Relaxed structures: amorphous Fe66Zr19Si15

A learned potential made each cell by melting and quenching, and DFT then relaxed it at 0 K.

A cell of the glass, with its volume free (66 Fe, 15 Si and 19 Zr atoms), relaxed in r2SCAN:
100
Lattice="11.1624 0 0 0 11.1624 0 0 0 11.1624" pbc="T T T"
Si 0.804 0.247 0.021
Zr 11.15 3.763 0.148
Fe 8.757 5.474 0.123
Fe 6.54 7.233 0.182
Si 4.402 10.374 0.265
Fe 3.222 1.337 0.355
Fe 4.276 5.786 0.405
Fe 9.932 1.449 0.657
Si 9.606 10.128 0.807
Fe 6.531 4.83 0.897
Fe 9.238 7.728 0.958
Si 2.72 3.696 1.054
Fe 1.864 5.934 1.319
Fe 5.003 2.976 1.383
Zr 0.671 8.555 1.648
Zr 6.834 9.673 1.602
Fe 1.27 1.87 1.695
Fe 7.019 1.86 1.736
Fe 8.823 3.665 1.738
Fe 10.618 5.826 1.726
Zr 3.726 8.185 1.75
Fe 2.421 10.882 2.066
Fe 4.765 0.343 2.339
Fe 8.724 0.483 2.418
Fe 11.149 11.1 2.458
Fe 8.131 6.261 2.567
Fe 5.878 7.108 2.673
Si 10.445 2.318 2.919
Fe 3.278 2.224 2.983
Si 6.879 4.062 3.052
Zr 4.225 4.993 3.217
Fe 9.288 9.428 3.217
Zr 1.111 4.332 3.488
Fe 10.313 7.26 3.499
Fe 1.859 7.077 3.581
Fe 5.601 2.118 3.661
Fe 9.473 4.544 3.842
Si 5.105 9.538 3.769
Fe 6.888 0.081 4.041
Fe 8.198 2.373 4
Fe 2.802 9.678 4.128
Fe 9.891 0.52 4.491
Fe 0.444 9.505 4.521
Zr 1.358 1.206 4.62
Fe 6.698 5.729 4.622
Fe 4.256 7.456 4.594
Si 8.936 6.349 5.172
Zr 6.963 8.235 5.156
Zr 4.38 0.563 5.43
Fe 10.288 2.767 5.376
Fe 3.49 3.293 5.378
Fe 6.009 3.556 5.373
Fe 2.755 5.733 5.451
Fe 0.276 6.746 5.532
Si 8.462 10.317 5.503
Fe 9.769 8.469 5.719
Si 2.179 8.153 5.752
Fe 8.198 4.223 6.07
Si 1.287 3.81 6.23
Zr 7.74 1.538 6.429
Fe 10.386 4.908 6.583
Fe 2.125 10.507 6.567
Fe 10.714 0.004 6.691
Zr 5.279 5.492 6.933
Fe 6.349 10.564 6.897
Zr 4.509 8.72 7.079
Fe 0.362 8.942 7.182
Fe 2.312 1.865 7.336
Si 4.973 2.528 7.323
Fe 7.892 6.378 7.3
Si 10.181 7.021 7.79
Fe 3.037 4.137 7.891
Zr 1.73 6.521 7.929
Zr 8.532 9.514 8.024
Zr 10.318 2.347 8.101
Fe 7.104 3.634 8.066
Fe 2.406 9.006 8.542
Fe 0.64 4.292 8.569
Fe 1.014 0.06 8.696
Zr 3.893 0.273 8.825
Fe 6.56 1.184 8.811
Si 6.413 7.707 8.835
Fe 9.31 4.838 8.873
Fe 4.274 6.298 9.216
Fe 8.65 7.067 9.606
Fe 6.104 10.071 9.575
Fe 9.911 0.204 9.687
Fe 6.717 5.424 9.668
Fe 1.806 2.351 9.773
Zr 11.005 8.821 9.837
Zr 4.682 3.443 9.923
Fe 4.381 8.482 10.062
Fe 2.327 4.943 10.17
Fe 11.099 6.228 10.398
Zr 7.946 2.942 10.463
Fe 8.05 9.106 10.494
Si 2.272 7.361 10.594
Fe 2.33 9.767 10.763
Fe 7.889 0.306 10.893
Fe 5.675 1.038 11.068

A cell of the glass, with its volume free (66 Fe, 15 Si and 19 Zr atoms), relaxed in r2SCAN:
100
Lattice="11.1566 0 0 0 11.1566 0 0 0 11.1566" pbc="T T T"
Fe 5.47 3.635 0.044
Fe 9.622 3.838 0.03
Fe 6.336 7.869 0.046
Fe 3.036 11.02 0.26
Fe 0.741 0.353 0.455
Si 6.579 1.648 0.699
Si 0.595 5.232 0.71
Fe 0.43 2.789 0.849
Zr 10.801 7.97 0.765
Zr 9.181 1.062 0.989
Zr 3.197 4.613 1.046
Fe 8.25 6.572 0.972
Fe 8.518 9.255 1.104
Fe 5.925 5.7 1.182
Fe 4.094 7.229 1.237
Fe 7.602 3.805 1.257
Fe 2.229 8.809 1.273
Si 4.586 9.583 1.584
Fe 4.67 0.889 1.699
Fe 2.555 2.077 1.896
Fe 9.927 5.324 2.008
Fe 6.898 10.706 2.071
Fe 10.77 10.268 2.166
Fe 5.202 3.536 2.42
Si 0.121 1.437 2.822
Fe 9.452 3.183 2.836
Fe 0.787 3.882 2.923
Zr 6.596 8.108 2.908
Zr 1.54 6.502 2.989
Fe 9.399 7.462 3.015
Zr 2.25 10.814 3.042
Si 4.735 5.803 3.325
Zr 6.9 1.937 3.426
Fe 9.006 9.77 3.521
Zr 7.557 5.269 3.579
Fe 3.171 4.045 3.756
Fe 5.005 10.648 3.792
Fe 0.123 8.605 3.922
Fe 4.113 1.789 3.974
Zr 3.688 8.267 4.105
Fe 9.271 1.034 4.203
Fe 1.789 2.125 4.412
Fe 10.337 5.493 4.358
Fe 7.234 10.683 4.682
Fe 10.792 2.89 4.888
Fe 0.192 0.323 5.199
Fe 8.489 3.455 5.234
Fe 1.29 4.544 5.298
Si 1.665 9.453 5.446
Fe 3.469 5.799 5.484
Fe 5.772 6.668 5.464
Fe 5.911 9.048 5.518
Zr 8.589 7.94 5.586
Zr 5.701 3.616 5.667
Fe 5.398 0.637 5.933
Fe 3.22 3.241 6.02
Si 7.634 1.438 6.134
Zr 2.837 0.45 6.225
Fe 9.214 10.74 6.187
Zr 1.061 6.993 6.337
Fe 9.998 4.683 6.56
Fe 10.849 9.195 6.635
Si 7.552 5.557 6.655
Fe 9.876 1.891 6.848
Fe 4.001 9.223 6.751
Fe 7.007 10.4 7.218
Zr 1.111 2.646 7.616
Fe 7.79 3.357 7.633
Fe 5.181 5.302 7.585
Fe 2.695 4.962 7.705
Si 3.646 7.157 7.776
Fe 1.921 9.143 7.943
Fe 3.91 2.124 8.039
Fe 9.313 6.698 7.992
Fe 6.349 1.466 8.122
Zr 6.42 7.823 8.091
Fe 8.922 9.36 8.19
Fe 11.146 10.986 8.168
Si 0.271 5.409 8.285
Si 4.799 10.922 8.29
Fe 8.743 0.734 8.578
Fe 9.773 3.712 8.793
Si 5.662 3.496 8.91
Fe 2.433 0.158 8.982
Fe 10.87 8.191 8.974
Fe 3.461 3.918 9.655
Fe 10.781 1.717 9.849
Zr 7.478 5.351 9.853
Fe 7.689 2.511 9.969
Fe 0.939 3.994 9.972
Fe 4.702 6.049 10.031
Zr 1.938 6.742 10.016
Zr 4.031 8.932 9.991
Si 8.574 7.992 10.111
Fe 10.162 5.993 10.23
Zr 6.926 10.511 10.231
Fe 4.655 1.473 10.262
Si 1.282 9.56 10.254
Fe 9.948 10.229 10.339
Si 2.194 2.024 10.419

A cell of the glass, with its volume free (66 Fe, 15 Si and 19 Zr atoms), relaxed in r2SCAN:
100
Lattice="11.1766 0 0 0 11.1766 0 0 0 11.1766" pbc="T T T"
Si 2.634 0.951 0.109
Fe 9.826 10.689 0.09
Fe 0.452 2.099 0.211
Zr 9.543 4.056 0.385
Zr 4.477 2.922 0.49
Fe 7.163 2.701 0.587
Zr 1.239 4.934 0.634
Zr 7.997 8.6 0.629
Fe 10.352 6.839 0.681
Fe 2.987 9.738 1.121
Fe 7.677 0.331 1.259
Fe 11.054 9.044 1.329
Fe 9.66 1.433 1.441
Fe 8.036 5.692 1.666
Fe 2.33 2.697 1.996
Si 3.783 4.959 2.072
Fe 3.209 7.265 2.113
Zr 0.974 0.253 2.178
Si 5.883 1.601 2.449
Fe 5.224 9.5 2.422
Fe 6.14 4.149 2.504
Fe 0.84 7.148 2.462
Si 0.029 2.928 2.6
Fe 9.459 10.473 2.592
Fe 10.357 5.168 2.702
Fe 9.461 7.476 2.825
Zr 6.069 6.853 2.89
Zr 8.371 2.962 3.168
Si 7.746 9.072 3.234
Fe 1.601 4.906 3.389
Fe 2.423 9.33 3.353
Fe 4.212 3.108 3.645
Fe 7.292 0.184 3.726
Fe 10.457 1.009 4.126
Fe 8.32 5.572 4.094
Zr 4.243 0.086 4.306
Fe 3.91 5.534 4.369
Fe 4.238 8.191 4.388
Zr 11.046 9.107 4.407
Fe 10.931 6.297 4.645
Fe 1.96 7.253 4.58
Fe 6.347 2.103 4.774
Si 1.554 11.146 4.791
Zr 1.759 2.628 4.922
Fe 6.354 9.198 4.92
Fe 10.413 3.746 4.952
Fe 6.009 4.388 5.003
Fe 8.704 7.862 5.209
Fe 8.707 10.296 5.257
Si 8.674 1.528 5.503
Fe 1.752 5.189 5.849
Fe 8.122 3.837 5.897
Fe 2.461 9.33 6.06
Si 6.367 0.039 6.15
Si 9.274 5.817 6.238
Zr 6.378 6.654 6.184
Fe 10.941 0.131 6.404
Si 3.462 6.982 6.376
Fe 3.925 4.718 6.699
Fe 4.931 8.868 6.705
Zr 4.623 2.196 6.783
Fe 2.135 0.744 6.956
Fe 11.069 4.653 7.203
Fe 7.417 9.096 7.179
Fe 9.936 9.253 7.224
Fe 7.299 2.199 7.332
Fe 10.217 2.282 7.323
Zr 0.634 7.361 7.259
Fe 8.605 0.17 7.449
Fe 1.948 3.164 7.699
Fe 6.1 4.414 7.678
Fe 4.036 10.771 7.685
Fe 9.096 7.243 8.033
Fe 1.296 9.89 8.195
Si 3.215 8.467 8.36
Fe 6.287 0.256 8.488
Zr 8.602 4.415 8.552
Fe 4.487 6.459 8.673
Fe 2.033 5.396 8.785
Fe 6.86 7.254 8.9
Si 10.425 10.805 8.902
Fe 4.184 4.004 9.031
Fe 5.54 9.238 8.981
Fe 1.058 1.228 9.106
Fe 3.65 1.534 9.172
Si 6.088 2.54 9.411
Si 11.142 3.496 9.372
Fe 8.146 9.838 9.372
Fe 10.902 5.953 9.568
Fe 10.283 8.513 9.831
Zr 8.704 1.533 9.871
Fe 3.215 10.263 9.887
Fe 2.269 3.185 10.173
Si 8.675 6.458 10.303
Zr 1.68 7.802 10.575
Zr 6.28 5.177 10.671
Fe 0.92 10.488 10.655
Fe 3.659 5.602 10.906
Zr 5.435 0.018 11.077
Zr 4.787 8.052 11.141

A cell of the glass, with its volume free (66 Fe, 15 Si and 19 Zr atoms), relaxed in r2SCAN:
100
Lattice="11.1785 0 0 0 11.1785 0 0 0 11.1785" pbc="T T T"
Zr 10.746 3.352 0.172
Fe 7.007 8.296 0.325
Fe 5.85 5.987 0.381
Zr 7.44 11.105 0.396
Zr 7.076 3.622 0.696
Fe 9.348 8.896 0.685
Fe 2.184 3.828 0.8
Si 4.463 4.167 0.828
Zr 10.837 0.253 0.939
Fe 4.897 9.857 0.949
Fe 0.373 7.75 1.037
Zr 4.559 1.41 1.067
Si 8.86 1.954 1.575
Zr 2.222 9.781 1.647
Fe 0.338 5.373 1.736
Fe 7.641 6.465 1.804
Zr 3.196 6.373 1.901
Fe 1.913 1.841 2.239
Fe 5.669 7.66 2.346
Fe 9.02 4.512 2.389
Si 9.81 6.973 2.472
Fe 5.879 4.992 2.77
Fe 8.167 8.821 2.845
Fe 10.778 9.342 2.8
Fe 6.156 10.293 2.831
Fe 9.025 11.128 2.963
Fe 4.188 3.145 3.078
Si 1.832 4.188 3.195
Fe 0.97 7.334 3.277
Zr 10.713 2.58 3.435
Zr 6.891 1.805 3.584
Fe 3.77 8.657 3.561
Fe 0.778 0.234 3.718
Zr 3.7 0.352 3.667
Fe 10.626 5.351 4.099
Si 5.98 8.591 4.464
Fe 4.991 6.486 4.608
Zr 7.744 6.454 4.597
Fe 8.467 3.873 4.682
Si 2.645 6.737 4.712
Fe 10.199 7.753 4.727
Fe 2.056 2.367 4.84
Fe 7.696 10.151 4.805
Fe 3.611 4.531 4.862
Fe 10.121 10.112 4.9
Si 5.954 4.24 5.06
Zr 1.737 9.399 5.212
Fe 9.046 1.264 5.308
Fe 4.77 2.066 5.412
Fe 4.986 10.513 5.465
Fe 1.263 4.554 5.566
Fe 0.098 0.681 6.1
Fe 10.408 3.209 6.055
Fe 0.651 6.85 6.143
Fe 4.108 8.24 6.066
Si 6.812 0.611 6.177
Fe 2.894 0.737 6.332
Si 9.814 5.463 6.349
Fe 9.071 7.867 6.823
Fe 3.16 6.169 6.892
Fe 8.835 10.533 6.86
Fe 10.919 9.12 7.046
Zr 7.375 3.139 7.126
Fe 5.547 5.848 7.128
Zr 6.593 8.861 7.087
Fe 1.122 2.43 7.333
Zr 3.703 3.49 7.366
Fe 5.124 1.09 7.714
Si 9.693 1.653 7.723
Fe 3.889 10.133 7.69
Si 1.375 10.737 7.827
Fe 1.206 5.089 7.921
Fe 7.985 5.933 7.871
Zr 1.792 7.999 8.309
Fe 10.402 6.567 8.386
Si 4.451 7.844 8.439
Fe 7.346 0.235 8.58
Fe 10.395 3.924 8.58
Fe 2.82 1.109 8.851
Fe 5.883 4.516 9.319
Fe 8.341 8.358 9.301
Zr 9.822 10.512 9.254
Fe 0.297 1.37 9.389
Fe 6.419 6.905 9.381
Fe 8.192 4.1 9.481
Si 6.47 2.151 9.649
Fe 1.727 3.401 9.583
Fe 5.974 9.474 9.617
Zr 3.476 5.589 9.77
Fe 5.014 0.354 9.968
Fe 8.93 1.843 10.022
Fe 4.134 2.764 9.979
Si 10.882 8.126 10.071
Fe 3.425 9.861 10.085
Fe 1.081 10.183 10.183
Fe 0.777 5.755 10.413
Fe 2.153 7.841 10.847
Zr 9.11 6.166 10.876
Fe 4.562 7.865 10.957
Si 1.983 1.452 11.094
